Relaxed structures from a DFT study of cleavage through a sheet of interstitial B in the (0001) plane of Ru (P63/mmc); 3.95 B per nm² or 1 per 4 primitive cells of the plane, neutral cell, cut between atomic planes 2.13 Å apart

They can include metastable forms, forms that only their symmetry keeps from distorting, and reference structures, such as a clean host or a free molecule. Many lattices were held, and may come from another functional. Learned potentials proposed many of the starting structures, and made any amorphous part.

A slab (1 B and 32 Ru atoms), relaxed in r2SCAN with the first 8 atoms held:
33
Lattice="5.4084 0 0 2.7042 4.6838 0 0 0 27.4" pbc="T T F"
Ru 1.353 0.78 12.641
Ru 4.057 0.78 12.641
Ru 2.705 3.122 12.641
Ru 5.409 3.122 12.641
Ru 2.705 1.561 14.771
Ru 5.409 1.561 14.771
Ru 4.057 3.903 14.771
Ru 6.762 3.903 14.771
Ru 2.705 1.561 6.33
Ru 5.409 1.567 6.339
Ru 4.063 3.9 6.339
Ru 6.756 3.9 6.339
Ru 1.353 0.781 8.38
Ru 4.057 0.781 8.38
Ru 2.705 3.122 8.38
Ru 5.409 3.122 8.376
Ru 2.705 1.561 10.51
Ru 5.409 1.561 10.517
Ru 4.057 3.903 10.517
Ru 6.762 3.903 10.517
Ru 1.342 0.774 16.894
Ru 4.068 0.774 16.894
Ru 2.705 3.135 16.894
Ru 5.409 3.122 16.896
Ru 2.705 1.561 18.937
Ru 5.409 1.56 19.045
Ru 4.056 3.904 19.045
Ru 6.762 3.904 19.045
Ru 1.4 0.808 21.131
Ru 4.01 0.808 21.131
Ru 2.705 3.068 21.131
Ru 5.409 3.122 21.085
B 0.001 0 22.351

A slab (1 B and 32 Ru atoms), relaxed in r2SCAN with the first 8 atoms held:
33
Lattice="5.4084 0 0 2.7042 4.6838 0 0 0 27.4" pbc="T T F"
Ru 1.353 0.78 12.641
Ru 4.057 0.78 12.641
Ru 2.705 3.122 12.641
Ru 5.409 3.122 12.641
Ru 2.705 1.561 14.771
Ru 5.409 1.561 14.771
Ru 4.057 3.903 14.771
Ru 6.761 3.903 14.771
Ru 2.705 1.561 6.338
Ru 5.409 1.563 6.334
Ru 4.059 3.902 6.334
Ru 6.759 3.902 6.334
Ru 1.35 0.779 8.38
Ru 4.059 0.779 8.38
Ru 2.705 3.125 8.38
Ru 5.409 3.122 8.364
Ru 2.705 1.561 10.504
Ru 5.409 1.567 10.517
Ru 4.062 3.9 10.517
Ru 6.756 3.9 10.517
Ru 5.409 3.122 16.845
Ru 1.351 0.779 16.898
Ru 4.058 0.779 16.898
Ru 2.705 3.124 16.898
Ru 2.705 1.561 19.021
Ru 5.409 1.578 19.031
Ru 4.071 3.894 19.031
Ru 6.746 3.894 19.031
Ru 1.28 0.738 21.129
Ru 4.129 0.738 21.129
Ru 5.409 3.122 21.063
Ru 2.705 3.206 21.129
B 2.705 1.561 22.287

A periodic cell of the crystal with a sheet of the guest (Ru32B), relaxed in r2SCAN:
{"group": "P-3m1", "cell": {"a": 5.408, "c": 17.203}, "sites": [["B", "1a", 0, 0, 0], ["Ru", "2d", "1/3", "2/3", 0.1951], ["Ru", "2d", "1/3", "2/3", 0.4382], ["Ru", "2d", "1/3", "2/3", 0.6852], ["Ru", "2d", "1/3", "2/3", 0.9346], ["Ru", "6i", 0.1658, 0.3316, 0.3145], ["Ru", "6i", 0.1667, 0.3334, 0.5619], ["Ru", "6i", 0.1682, 0.3364, 0.809], ["Ru", "6i", 0.1767, 0.3535, 0.0684]]}
